Relaxed structures from a DFT study of N on O's site in amorphous In-Zn oxide (In:Zn = 1:2)

They can include metastable forms and reference structures, such as a clean host or a free molecule. Learned potentials proposed many of the starting structures, and made any amorphous part.

A periodic cell (In24NO83Zn48, charge +1), relaxed in r2SCAN:
156
Lattice="12.459 0 0 0 12.459 0 0 0 12.459" pbc="T T T"
Zn 3.507 6.754 0.039
In 5.323 3.632 0.227
Zn 1.656 3.988 0.167
In 12.442 6.836 0.196
Zn 1.691 10.91 0.284
O 7.995 11.739 0.333
Zn 12.021 1.795 0.404
Zn 8.308 2.352 0.373
O 10.206 3.167 0.553
Zn 2.888 1.578 0.71
Zn 4.606 9.472 0.667
Zn 7.842 9.742 0.823
O 7.332 4.029 0.856
O 5.132 11.329 1.045
In 9.274 5.11 1.072
O 8.377 7.04 1.12
Zn 11.635 9.577 1.073
O 0.03 11.271 1.226
O 11.355 5.524 1.319
In 9.91 12.199 1.254
Zn 6.593 0.198 1.402
O 1.308 2.515 1.428
In 6.271 6.815 1.471
O 2.852 9.901 1.505
O 9.72 10.036 1.487
O 6.276 8.901 1.668
O 3.938 7.059 1.946
O 0.319 8.123 1.903
O 8.619 1.403 2.027
O 11.403 1.043 2.084
O 4.927 3.769 2.354
Zn 2.263 8.258 2.352
O 3.514 1.074 2.525
In 3.769 11.464 2.692
In 10.349 2.762 2.77
Zn 6.978 4.069 2.833
Zn 3.744 5.267 2.81
Zn 12.289 5.279 2.935
O 1.799 5.012 3.05
O 9.108 4.537 3.096
In 0.228 12.063 3.114
Zn 9.161 9.999 3.335
O 6.269 0.295 3.352
In 1.546 2.881 3.433
O 6.817 6.05 3.362
Zn 11.626 8.287 3.601
Zn 6.175 9.136 3.577
Zn 8.741 6.499 3.715
O 9.736 11.868 3.651
In 4.937 2.041 3.838
O 11.988 3.563 3.896
O 2.076 11.401 4.029
In 8.198 0.862 4.124
O 9.646 8.18 4.088
O 12 10.188 4.074
O 4.685 10.334 4.179
O 6.911 2.858 4.348
O 2.165 8.213 4.309
O 12.229 6.611 4.39
O 0.713 1.159 4.489
O 7.568 10.102 4.5
Zn 1.882 6.276 4.626
O 9.724 2.225 4.813
O 3.904 5.607 4.758
O 3.073 2.713 4.862
Zn 5.71 6.145 4.977
Zn 3.832 8.722 5.027
Zn 1.265 9.875 4.995
O 5.664 8.069 5.146
Zn 2.539 0.516 5.2
Zn 8.481 3.737 5.244
Zn 10.792 11.286 5.18
In 6.036 11.522 5.348
O 4.653 0.705 5.596
O 9.106 5.675 5.554
In 11.676 2.095 5.7
Zn 8.657 9.043 5.735
Zn 3.451 4.272 6.031
In 11.173 5.885 5.955
O 7.745 0.109 6.075
O 1.719 5.654 6.536
O 11.44 0.056 6.559
O 10.052 10.092 6.56
O 11.339 4.005 6.793
O 6.131 5.964 6.928
O 0.945 9.506 6.855
O 3.519 8.512 7.055
O 2.554 12.231 7.071
O 7.943 3.438 7.178
In 5.682 8.351 7.239
O 5.446 10.551 7.213
Zn 0.898 4.115 7.327
In 8.141 6.187 7.309
O 7.879 8.255 7.332
Zn 7.717 1.496 7.396
O 0.648 2.17 7.355
Zn 0.695 0.116 7.545
O 11.706 7.209 7.49
In 1.591 7.587 7.474
Zn 11.569 9.262 7.466
Zn 3.222 10.439 7.53
In 4.179 1.283 7.559
O 4.284 3.444 7.572
Zn 6.094 4.125 7.724
In 9.868 11.7 7.943
Zn 9.893 3.355 7.97
O 9.434 1.215 8.411
O 6.144 1.078 8.533
O 9.404 5.311 8.634
Zn 6.353 11.574 8.575
O 11.283 10.533 9.077
O 8.183 10.968 9.079
O 1.466 4.116 9.202
Zn 10.94 6.449 9.209
Zn 8.289 9.004 9.172
O 5.922 8.235 9.332
O 0.643 0.357 9.536
O 3.414 1.513 9.466
In 0.275 2.413 9.534
O 1.186 7.824 9.525
O 3.239 10.567 9.494
N 6.397 4.62 9.656
O 9.893 8.041 9.693
O 10.683 3.127 9.793
In 3.471 3.593 9.78
O 3.485 5.72 9.895
Zn 2.511 12.35 10.053
In 8.406 4.261 10.225
Zn 1.508 5.916 10.172
In 5.354 6.453 10.217
Zn 11.753 8.966 10.244
Zn 4.918 9.686 10.2
Zn 9.83 1.38 10.355
Zn 6.317 1.654 10.399
O 5.605 3.607 10.419
Zn 2.245 9.165 10.427
O 5.804 11.388 10.527
Zn 11.998 11.635 10.637
O 12.024 5.87 10.707
O 8.155 2.271 10.89
Zn 7.721 11.128 10.999
O 0.736 10.149 11.204
O 7.819 9.139 11.375
O 0.306 2.971 11.549
Zn 11.205 4.228 11.457
O 9.405 5.524 11.47
O 3.919 8.51 11.528
O 10.795 0.342 11.686
In 9.238 7.654 11.696
Zn 4.707 12.31 11.87
O 3.374 3.215 12.01
O 2.756 12.433 12.036
O 11.174 8.382 12.059
O 5.826 1.484 12.347
O 1.81 5.903 12.294
O 5.338 5.902 12.292

A periodic cell (In24NO83Zn48, charge +1), relaxed in HSE06:
156
Lattice="12.459 0 0 0 12.459 0 0 0 12.459" pbc="T T T"
Zn 3.507 6.746 0.022
In 5.324 3.628 0.225
Zn 1.659 3.971 0.154
In 12.434 6.826 0.212
Zn 1.706 10.915 0.284
O 7.995 11.725 0.335
Zn 12.015 1.783 0.404
Zn 8.302 2.366 0.375
O 10.201 3.172 0.563
Zn 2.903 1.572 0.716
Zn 4.599 9.451 0.696
O 7.323 4.036 0.849
Zn 7.855 9.725 0.819
In 9.274 5.105 1.073
O 8.379 7.026 1.106
Zn 11.644 9.588 1.075
O 5.133 11.313 1.06
O 0.056 11.276 1.234
O 11.344 5.53 1.329
In 9.893 12.203 1.255
Zn 6.592 0.181 1.408
O 1.317 2.498 1.43
In 6.279 6.811 1.456
O 2.852 9.904 1.523
O 9.727 10.054 1.498
O 6.286 8.883 1.676
O 3.933 7.049 1.929
O 0.31 8.12 1.905
O 8.617 1.398 2.022
O 11.386 1.03 2.081
O 4.922 3.761 2.339
Zn 2.258 8.253 2.352
O 3.545 1.052 2.521
In 3.766 11.454 2.697
In 10.338 2.75 2.764
Zn 6.968 4.078 2.827
Zn 3.737 5.263 2.808
Zn 12.28 5.271 2.946
O 9.105 4.532 3.087
O 1.79 4.999 3.065
In 0.226 12.064 3.111
O 6.808 6.06 3.347
Zn 9.174 10.009 3.349
O 6.283 0.301 3.359
In 1.53 2.878 3.426
Zn 11.618 8.283 3.605
Zn 6.176 9.145 3.586
Zn 8.735 6.495 3.714
O 9.727 11.878 3.666
In 4.944 2.03 3.827
O 11.977 3.541 3.875
O 2.072 11.411 4.024
In 8.199 0.864 4.123
O 9.637 8.183 4.097
O 11.987 10.203 4.068
O 4.688 10.345 4.185
O 6.899 2.865 4.337
O 2.173 8.211 4.309
O 12.213 6.604 4.396
O 0.699 1.159 4.479
O 7.566 10.109 4.505
Zn 1.881 6.271 4.633
O 9.726 2.224 4.804
O 3.069 2.699 4.83
O 3.906 5.597 4.754
Zn 5.703 6.157 4.974
Zn 3.835 8.732 5.035
Zn 1.254 9.872 4.975
Zn 2.545 0.527 5.188
Zn 8.476 3.727 5.242
O 5.666 8.075 5.163
Zn 10.789 11.3 5.193
In 6.037 11.536 5.343
O 4.661 0.715 5.596
O 9.104 5.678 5.556
In 11.674 2.101 5.69
Zn 8.647 9.061 5.746
Zn 3.462 4.247 6.008
In 11.159 5.899 5.955
O 7.727 0.127 6.056
O 1.715 5.676 6.548
O 11.443 0.071 6.564
O 10.044 10.107 6.575
O 11.328 4.02 6.772
O 0.92 9.476 6.826
O 6.148 5.956 6.92
O 3.521 8.538 7.051
O 2.566 12.253 7.065
O 7.953 3.43 7.178
In 5.682 8.363 7.243
O 5.463 10.557 7.211
O 0.622 2.195 7.349
Zn 0.871 4.144 7.343
In 8.14 6.19 7.299
O 7.878 8.249 7.347
Zn 7.731 1.486 7.403
Zn 0.709 0.156 7.541
O 11.679 7.198 7.49
In 1.601 7.604 7.463
Zn 11.56 9.25 7.462
Zn 3.269 10.471 7.538
In 4.198 1.291 7.553
O 4.29 3.439 7.56
Zn 6.1 4.127 7.723
Zn 9.89 3.376 7.969
In 9.902 11.705 7.961
O 9.439 1.196 8.421
O 6.148 1.072 8.535
O 9.368 5.318 8.647
Zn 6.375 11.571 8.583
Zn 8.368 9.023 9.149
O 11.286 10.529 9.085
O 8.207 10.97 9.082
O 1.467 4.108 9.208
Zn 10.936 6.435 9.208
O 5.859 8.199 9.319
O 3.425 1.522 9.447
O 0.647 0.38 9.537
In 0.273 2.423 9.534
O 1.202 7.812 9.503
O 3.233 10.574 9.493
N 6.379 4.61 9.667
O 9.923 8.037 9.713
O 10.701 3.13 9.773
In 3.468 3.584 9.782
O 3.483 5.693 9.931
Zn 2.518 12.367 10.053
In 8.375 4.287 10.234
Zn 1.502 5.915 10.183
In 5.345 6.429 10.206
Zn 4.899 9.666 10.205
Zn 11.757 8.969 10.266
Zn 9.829 1.405 10.359
Zn 6.324 1.671 10.396
O 5.603 3.613 10.412
Zn 2.235 9.17 10.415
O 5.806 11.357 10.523
Zn 12.007 11.646 10.632
O 12.018 5.874 10.719
O 8.16 2.304 10.883
Zn 7.71 11.09 11.004
O 0.733 10.15 11.21
Zn 11.198 4.224 11.45
O 7.843 9.113 11.375
O 0.297 2.967 11.55
O 9.395 5.517 11.473
O 3.896 8.523 11.543
O 10.788 0.343 11.686
In 9.256 7.642 11.7
Zn 4.731 12.289 11.882
O 3.385 3.211 12.009
O 2.779 12.43 12.031
O 11.178 8.371 12.076
O 5.834 1.483 12.341
O 1.795 5.901 12.307
O 5.352 5.909 12.282

A periodic cell (In24NO83Zn48, net moment 1 μB), relaxed in r2SCAN:
156
Lattice="12.459 0 0 0 12.459 0 0 0 12.459" pbc="T T T"
O 5.789 1.421 0.012
Zn 3.516 6.687 0.026
Zn 1.695 4.033 0.146
In 12.309 6.806 0.139
In 5.361 3.57 0.219
O 8.096 12.165 0.166
Zn 1.631 10.84 0.3
Zn 12.016 1.931 0.378
Zn 8.307 2.151 0.358
O 10.188 3.055 0.578
Zn 2.923 1.6 0.722
Zn 4.791 9.449 0.747
O 8.261 6.913 0.795
Zn 8.202 9.037 0.824
O 7.357 3.829 0.968
In 9.216 4.979 0.976
Zn 11.527 9.462 1.054
In 9.985 12.217 1.097
O 5.25 11.296 1.209
O 11.22 5.558 1.347
O 12.424 11.136 1.266
O 1.32 2.526 1.387
O 2.909 9.852 1.433
Zn 6.693 0.194 1.513
In 6.176 6.777 1.507
O 9.667 10.106 1.508
O 6.443 8.83 1.746
O 0.272 8.064 1.863
O 11.45 1.008 2.016
O 3.898 7.033 1.952
O 8.691 1.325 2.186
Zn 2.227 8.226 2.286
O 4.949 3.749 2.413
O 3.54 1.062 2.537
In 3.711 11.445 2.684
In 10.316 2.677 2.755
Zn 3.703 5.239 2.828
Zn 6.924 4.097 2.925
O 1.731 5.016 3.02
Zn 12.162 5.249 2.961
O 9.059 4.492 3.106
In 0.101 12 3.141
O 6.85 6.075 3.335
In 1.486 2.867 3.399
Zn 9.28 10.072 3.391
O 6.397 0.503 3.481
Zn 11.643 8.195 3.638
Zn 6.309 9.274 3.594
O 11.938 3.488 3.809
Zn 8.735 6.476 3.795
O 10.056 11.84 3.8
In 4.901 2.104 3.886
O 2.038 11.399 4.002
O 9.606 8.196 4.054
O 12.062 10.046 4.143
O 4.73 10.387 4.164
In 8.408 0.629 4.25
O 2.153 8.193 4.272
O 0.673 1.124 4.475
O 12.112 6.519 4.475
O 7.665 10.3 4.533
Zn 1.794 6.249 4.582
O 3.925 5.664 4.728
O 3.006 2.766 4.832
O 9.676 2.224 4.89
O 6.639 3.395 4.883
Zn 3.892 8.667 4.871
Zn 5.756 6.16 4.966
Zn 1.345 9.867 5.025
Zn 8.607 3.841 5.09
O 5.742 8.107 5.063
Zn 2.498 0.54 5.181
Zn 11.014 11.151 5.355
In 6 11.634 5.394
O 4.605 0.78 5.584
O 8.963 5.693 5.621
In 11.695 2.047 5.741
Zn 8.672 9.046 5.738
Zn 3.399 4.333 6.008
O 7.722 0.194 6.203
In 11.018 5.939 6.155
O 1.795 5.616 6.481
O 11.479 0.044 6.649
O 11.452 3.95 6.648
O 10.08 10.046 6.646
Zn 6.156 3.955 6.808
O 6.142 5.94 6.899
O 3.558 8.539 6.895
O 1.093 9.677 6.945
O 2.588 12.271 7.051
In 5.678 8.385 7.163
O 5.387 10.617 7.188
O 0.788 2.16 7.343
Zn 0.919 4.116 7.311
In 1.694 7.59 7.322
O 7.832 8.272 7.269
O 11.951 7.406 7.38
O 4.385 3.465 7.473
Zn 3.214 10.454 7.457
Zn 0.741 0.122 7.584
In 4.123 1.333 7.568
Zn 7.696 1.551 7.618
In 8.094 6.19 7.618
Zn 11.693 9.373 7.571
O 7.903 3.574 7.861
Zn 10.058 3.564 8.048
In 9.747 11.677 7.962
O 9.991 5.554 8.133
O 9.42 1.169 8.421
O 6.036 1.019 8.585
Zn 6.285 11.525 8.643
Zn 11.214 6.708 9.11
Zn 8.034 9.005 9.148
O 11.238 10.624 9.138
O 8.102 10.965 9.145
O 1.668 4.208 9.155
O 5.874 8.51 9.235
O 3.241 1.673 9.43
O 1.497 7.674 9.368
In 0.619 2.417 9.549
O 9.84 8.099 9.502
O 3.123 10.591 9.482
O 0.767 0.329 9.567
O 10.981 2.977 9.614
In 3.753 3.716 9.743
N 7.436 6.208 9.781
O 3.717 5.789 10.028
Zn 1.745 9.381 10.013
In 7.739 4.094 10.055
Zn 2.633 12.425 10.123
Zn 1.654 5.916 10.181
Zn 9.888 1.453 10.303
Zn 4.72 9.723 10.254
In 5.473 6.763 10.419
Zn 6.267 1.525 10.496
O 5.757 3.492 10.472
Zn 11.076 9.27 10.5
O 12.035 5.933 10.65
O 5.726 11.375 10.617
Zn 12.047 11.734 10.645
O 8.156 2.19 10.853
Zn 11.143 4.215 11.136
O 9.326 5.071 11.249
In 8.932 7.196 11.193
Zn 7.648 11.048 11.153
O 0.532 10.093 11.274
O 7.902 9.101 11.359
O 0.313 3.123 11.521
O 10.894 0.44 11.656
O 4.423 8.335 11.656
O 3.389 3.218 12.026
O 10.823 8.245 12.1
Zn 4.724 12.25 12.053
O 2.761 12.375 12.105
O 1.766 5.961 12.275
O 5.341 5.758 12.388

A periodic cell (In24NO83Zn48, net moment 1 μB), relaxed in HSE06:
156
Lattice="12.459 0 0 0 12.459 0 0 0 12.459" pbc="T T T"
O 5.79 1.426 0.006
Zn 3.517 6.668 0.026
Zn 1.68 4.013 0.126
In 12.307 6.802 0.149
In 5.358 3.569 0.217
O 8.087 12.142 0.165
Zn 1.657 10.842 0.3
Zn 11.982 1.94 0.377
Zn 8.286 2.17 0.365
O 10.161 3.048 0.606
Zn 2.92 1.594 0.725
O 8.275 6.905 0.816
Zn 8.203 9.039 0.848
Zn 4.79 9.424 0.763
O 7.34 3.842 0.97
In 9.213 4.965 0.973
Zn 11.542 9.48 1.064
In 9.958 12.228 1.089
O 5.252 11.278 1.216
O 11.214 5.553 1.331
O 0.007 11.136 1.278
O 1.311 2.51 1.386
O 2.92 9.845 1.445
Zn 6.688 0.184 1.515
In 6.187 6.768 1.507
O 9.674 10.124 1.514
O 6.442 8.809 1.763
O 3.898 7.017 1.943
O 0.266 8.059 1.864
O 11.424 0.986 2.014
O 8.673 1.313 2.186
Zn 2.225 8.221 2.289
O 4.942 3.731 2.408
O 3.558 1.036 2.526
In 3.716 11.433 2.686
In 10.302 2.659 2.752
Zn 3.697 5.228 2.831
Zn 6.908 4.1 2.925
O 1.721 5.005 3.026
Zn 12.149 5.245 2.957
O 9.058 4.489 3.094
In 0.104 12.007 3.132
O 6.844 6.078 3.333
In 1.459 2.867 3.388
Zn 9.281 10.089 3.4
O 6.392 0.507 3.483
Zn 11.637 8.206 3.646
Zn 6.302 9.273 3.61
O 11.921 3.478 3.787
Zn 8.733 6.481 3.786
O 10.027 11.854 3.823
In 4.89 2.088 3.868
O 2.038 11.416 3.992
O 9.602 8.208 4.054
O 12.049 10.074 4.144
O 4.727 10.392 4.173
In 8.395 0.645 4.251
O 2.155 8.193 4.274
O 0.651 1.128 4.468
O 12.104 6.52 4.468
O 7.655 10.297 4.54
Zn 1.792 6.243 4.58
O 3.925 5.653 4.724
O 2.991 2.751 4.798
O 9.679 2.225 4.884
O 6.647 3.389 4.873
Zn 3.891 8.669 4.886
Zn 5.75 6.162 4.974
Zn 1.339 9.874 5
Zn 8.611 3.851 5.056
O 5.737 8.104 5.081
Zn 2.496 0.555 5.171
Zn 10.999 11.19 5.364
In 5.995 11.646 5.388
O 4.608 0.788 5.578
O 8.989 5.699 5.607
In 11.688 2.051 5.741
Zn 8.674 9.066 5.746
Zn 3.404 4.312 5.987
In 11.028 5.947 6.145
O 7.692 0.215 6.174
O 1.802 5.624 6.484
O 11.45 3.964 6.631
O 11.487 0.062 6.663
O 10.095 10.052 6.654
Zn 6.174 3.938 6.804
O 6.175 5.911 6.894
O 3.568 8.548 6.901
O 1.114 9.664 6.924
O 2.595 12.296 7.049
In 5.683 8.422 7.161
O 5.401 10.628 7.185
Zn 0.916 4.134 7.321
In 1.713 7.593 7.316
O 7.828 8.268 7.268
O 0.758 2.186 7.354
O 11.967 7.402 7.367
O 4.392 3.452 7.454
Zn 11.721 9.372 7.545
Zn 3.207 10.468 7.462
Zn 0.754 0.164 7.591
In 4.158 1.329 7.562
Zn 7.731 1.523 7.625
In 8.105 6.199 7.581
O 7.928 3.555 7.878
Zn 10.051 3.609 8.029
In 9.779 11.629 8.011
O 9.987 5.589 8.109
O 9.416 1.09 8.459
O 6.059 1.012 8.581
Zn 6.31 11.525 8.648
Zn 11.21 6.728 9.096
O 11.28 10.606 9.144
O 1.666 4.192 9.17
O 5.86 8.474 9.226
Zn 8.021 8.966 9.167
O 8.112 10.921 9.152
O 1.528 7.673 9.348
O 3.329 1.658 9.43
In 0.56 2.444 9.55
O 9.839 8.099 9.54
O 3.118 10.592 9.479
O 0.776 0.375 9.579
O 10.942 2.996 9.598
In 3.749 3.702 9.746
N 7.429 6.214 9.761
In 7.725 4.093 10.043
O 3.732 5.764 10.043
Zn 1.744 9.38 10.008
Zn 2.641 12.443 10.12
Zn 1.658 5.921 10.183
Zn 4.715 9.71 10.244
Zn 9.869 1.462 10.316
In 5.464 6.761 10.438
Zn 6.26 1.543 10.489
O 5.754 3.509 10.473
Zn 11.105 9.262 10.512
O 12.028 5.972 10.648
O 5.725 11.353 10.613
Zn 12.071 11.748 10.647
O 8.146 2.211 10.858
Zn 11.125 4.26 11.096
O 9.27 5.098 11.25
In 8.969 7.214 11.239
Zn 7.636 11.017 11.156
O 0.542 10.099 11.274
O 7.89 9.068 11.385
O 0.277 3.132 11.516
O 10.885 0.429 11.656
O 4.422 8.327 11.653
O 3.392 3.22 12.033
O 10.838 8.251 12.118
Zn 4.746 12.236 12.062
O 2.783 12.372 12.098
O 1.755 5.958 12.276
O 5.359 5.76 12.392

A periodic cell (In24NO83Zn48, charge -1), relaxed in r2SCAN:
156
Lattice="12.459 0 0 0 12.459 0 0 0 12.459" pbc="T T T"
O 5.819 1.428 0.028
In 12.299 6.808 0.132
O 8.103 12.172 0.144
In 5.37 3.573 0.22
Zn 1.681 4.044 0.153
Zn 1.67 10.839 0.297
Zn 11.971 1.977 0.391
Zn 8.304 2.135 0.375
Zn 2.908 1.61 0.725
O 10.163 2.974 0.693
Zn 4.831 9.447 0.737
O 8.289 6.883 0.79
Zn 8.282 8.975 0.807
O 7.371 3.822 0.971
In 9.274 4.94 0.982
Zn 11.565 9.479 1.03
In 9.982 12.224 1.088
O 5.273 11.301 1.218
O 0.016 11.134 1.275
O 1.297 2.526 1.386
O 11.262 5.54 1.361
O 2.943 9.846 1.426
Zn 6.722 0.194 1.538
In 6.2 6.773 1.479
O 9.693 10.115 1.51
O 6.485 8.825 1.732
O 3.901 7.018 1.915
O 0.283 8.065 1.859
O 11.446 0.98 2.039
O 8.651 1.254 2.224
Zn 2.246 8.203 2.25
O 4.953 3.746 2.41
O 3.526 1.069 2.541
In 3.717 11.45 2.673
In 10.294 2.629 2.809
Zn 3.703 5.24 2.805
Zn 6.936 4.095 2.921
O 1.729 4.999 3.019
Zn 12.164 5.22 2.986
O 9.063 4.48 3.129
In 0.102 11.99 3.15
O 6.85 6.072 3.318
In 1.49 2.85 3.4
Zn 9.307 10.072 3.393
O 6.373 0.493 3.515
Zn 11.654 8.181 3.621
Zn 6.33 9.291 3.571
O 11.939 3.457 3.833
Zn 8.73 6.464 3.801
O 10.072 11.832 3.842
In 4.9 2.113 3.894
O 9.61 8.189 4.05
O 2.049 11.39 4.001
O 12.064 10.033 4.147
O 4.737 10.39 4.147
O 2.154 8.187 4.246
In 8.402 0.588 4.286
O 0.683 1.11 4.49
O 12.108 6.51 4.482
O 7.678 10.32 4.522
Zn 1.802 6.242 4.57
O 3.912 5.677 4.706
O 3.012 2.784 4.83
Zn 3.898 8.666 4.829
O 9.661 2.209 4.923
O 6.627 3.386 4.877
Zn 5.752 6.166 4.938
O 5.748 8.118 5.031
Zn 1.354 9.854 5.012
Zn 8.591 3.837 5.118
Zn 2.501 0.527 5.187
Zn 11.039 11.142 5.381
In 5.979 11.643 5.394
O 4.583 0.789 5.595
O 8.938 5.697 5.635
Zn 8.67 9.046 5.73
In 11.703 2.052 5.754
Zn 3.41 4.35 6.006
O 7.704 0.18 6.233
In 10.988 5.952 6.158
O 1.801 5.62 6.476
O 11.453 3.965 6.645
O 11.475 0.047 6.67
O 10.079 10.04 6.655
Zn 6.162 3.963 6.815
O 3.552 8.557 6.847
O 6.113 5.939 6.852
O 1.084 9.694 6.934
In 5.669 8.397 7.133
O 2.584 12.275 7.062
O 7.813 8.284 7.25
O 5.367 10.634 7.176
O 0.808 2.165 7.33
Zn 0.908 4.131 7.317
In 1.696 7.603 7.287
O 11.956 7.42 7.369
O 4.383 3.475 7.481
Zn 3.219 10.458 7.454
Zn 0.738 0.122 7.589
In 4.103 1.349 7.579
Zn 7.682 1.555 7.638
Zn 11.695 9.381 7.584
In 8.041 6.201 7.666
O 7.911 3.558 7.844
Zn 10.033 3.585 8.034
In 9.72 11.658 7.976
O 9.98 5.572 8.127
O 9.39 1.135 8.452
O 6.009 1.014 8.598
Zn 6.265 11.518 8.65
O 1.679 4.224 9.147
Zn 11.192 6.746 9.091
O 8.078 10.946 9.148
O 5.836 8.568 9.2
Zn 7.979 8.985 9.156
O 11.218 10.609 9.163
O 1.603 7.699 9.325
O 3.18 1.699 9.43
In 0.672 2.407 9.545
O 11.024 2.961 9.546
O 9.797 8.088 9.499
O 3.109 10.607 9.474
O 0.761 0.314 9.57
In 3.758 3.728 9.762
N 7.41 6.178 9.759
Zn 1.711 9.399 10
In 7.762 4.142 10.124
O 3.711 5.793 10.102
Zn 2.632 12.424 10.129
Zn 1.667 5.949 10.168
Zn 9.91 1.482 10.301
In 5.499 6.769 10.347
Zn 4.688 9.729 10.26
Zn 6.3 1.535 10.5
O 5.754 3.472 10.475
Zn 10.97 9.275 10.52
O 12.1 6.018 10.594
O 5.717 11.375 10.627
Zn 12.045 11.725 10.663
O 8.177 2.217 10.86
Zn 11.222 4.28 10.991
In 8.855 7.092 11.137
Zn 7.634 11.019 11.164
O 9.455 5.03 11.315
O 0.55 10.109 11.291
O 7.913 9.079 11.358
O 0.306 3.139 11.509
O 10.902 0.452 11.659
O 4.456 8.332 11.651
O 3.384 3.222 12.044
O 10.822 8.258 12.115
Zn 4.75 12.268 12.067
O 2.785 12.386 12.108
O 1.762 5.968 12.292
O 5.375 5.747 12.368
Zn 3.547 6.656 12.422

A periodic cell (In24NO83Zn48, charge -1), relaxed in HSE06:
156
Lattice="12.459 0 0 0 12.459 0 0 0 12.459" pbc="T T T"
O 5.819 1.434 0.023
Zn 1.673 4.03 0.136
In 12.294 6.811 0.141
O 8.098 12.165 0.143
In 5.369 3.575 0.215
Zn 1.7 10.848 0.299
Zn 11.963 1.962 0.395
Zn 8.29 2.156 0.377
Zn 2.914 1.608 0.732
O 10.159 2.977 0.698
Zn 4.835 9.422 0.749
O 8.293 6.872 0.784
Zn 8.308 8.96 0.813
O 7.362 3.838 0.968
In 9.275 4.938 0.98
Zn 11.592 9.503 1.033
In 9.958 12.234 1.087
O 5.277 11.284 1.222
O 0.063 11.142 1.291
O 1.296 2.514 1.39
O 11.261 5.536 1.351
O 2.958 9.841 1.437
Zn 6.714 0.188 1.535
In 6.208 6.765 1.469
O 9.702 10.134 1.514
O 6.493 8.803 1.739
O 3.902 7.006 1.906
O 0.28 8.062 1.865
O 11.424 0.962 2.041
O 8.647 1.264 2.219
Zn 2.245 8.202 2.254
O 4.948 3.73 2.403
O 3.552 1.043 2.532
In 3.725 11.437 2.675
In 10.291 2.624 2.801
Zn 3.699 5.233 2.807
Zn 6.924 4.1 2.916
O 1.721 4.993 3.031
Zn 12.155 5.23 2.989
O 9.068 4.483 3.113
In 0.112 11.998 3.146
O 6.846 6.078 3.308
In 1.465 2.858 3.395
Zn 9.298 10.089 3.395
O 6.378 0.499 3.509
Zn 11.649 8.197 3.629
Zn 6.323 9.284 3.579
O 11.926 3.455 3.816
Zn 8.726 6.47 3.802
In 4.895 2.099 3.876
O 10.034 11.847 3.859
O 9.606 8.203 4.047
O 2.054 11.407 3.996
O 2.156 8.19 4.25
O 12.052 10.067 4.151
O 4.739 10.395 4.152
In 8.391 0.619 4.282
O 0.662 1.117 4.483
O 12.095 6.517 4.487
O 7.665 10.309 4.53
Zn 1.803 6.242 4.575
O 3.915 5.663 4.701
O 3 2.766 4.799
Zn 3.895 8.675 4.845
O 9.669 2.218 4.912
O 6.638 3.377 4.86
Zn 5.748 6.17 4.94
O 5.739 8.116 5.046
Zn 1.345 9.863 4.995
Zn 8.596 3.852 5.086
Zn 2.505 0.547 5.174
Zn 11.016 11.18 5.386
In 5.981 11.654 5.384
O 4.594 0.798 5.587
O 8.953 5.705 5.627
Zn 8.674 9.061 5.739
In 11.697 2.059 5.753
Zn 3.416 4.33 5.987
O 7.68 0.205 6.201
In 10.987 5.961 6.158
O 1.812 5.63 6.482
O 11.448 3.978 6.637
O 11.481 0.064 6.681
O 10.092 10.046 6.666
Zn 6.181 3.945 6.809
O 6.14 5.907 6.837
O 3.558 8.568 6.855
O 1.096 9.676 6.92
In 5.673 8.443 7.127
O 2.592 12.297 7.054
O 7.806 8.281 7.248
O 5.379 10.649 7.17
O 0.78 2.189 7.335
Zn 0.903 4.151 7.324
In 1.71 7.605 7.293
O 11.965 7.406 7.374
O 4.391 3.459 7.46
Zn 3.211 10.472 7.463
Zn 0.752 0.161 7.588
In 4.137 1.343 7.572
Zn 7.715 1.529 7.646
Zn 11.713 9.369 7.566
In 8.029 6.21 7.665
O 7.925 3.537 7.863
Zn 10.027 3.621 8.031
In 9.757 11.618 8.022
O 9.963 5.596 8.11
O 9.393 1.07 8.485
O 6.029 1.008 8.595
Zn 6.288 11.52 8.653
Zn 11.182 6.741 9.092
O 1.671 4.206 9.162
O 5.823 8.548 9.187
Zn 7.967 8.964 9.166
O 11.245 10.581 9.179
O 8.09 10.918 9.151
O 1.614 7.694 9.32
O 3.242 1.686 9.418
In 0.619 2.425 9.541
O 10.994 2.975 9.547
O 9.784 8.068 9.529
O 3.103 10.606 9.473
O 0.763 0.35 9.575
In 3.75 3.71 9.764
N 7.391 6.172 9.753
Zn 1.712 9.391 10.008
In 7.743 4.145 10.118
O 3.715 5.768 10.098
Zn 2.633 12.439 10.125
Zn 1.663 5.946 10.175
Zn 9.895 1.486 10.316
In 5.483 6.758 10.335
Zn 4.687 9.72 10.252
Zn 6.296 1.55 10.495
O 5.745 3.481 10.477
Zn 10.954 9.26 10.533
O 12.089 6.022 10.605
O 5.718 11.36 10.623
Zn 12.069 11.728 10.666
O 8.168 2.237 10.862
Zn 11.206 4.29 11.002
In 8.819 7.072 11.134
Zn 7.623 10.998 11.17
O 9.429 5.029 11.317
O 0.573 10.123 11.3
O 7.917 9.062 11.37
O 0.286 3.132 11.508
O 4.459 8.322 11.642
O 10.897 0.437 11.663
O 3.388 3.225 12.05
O 10.846 8.272 12.137
Zn 4.768 12.256 12.075
O 2.807 12.391 12.1
O 1.752 5.969 12.292
O 5.384 5.747 12.366
Zn 3.549 6.645 12.42
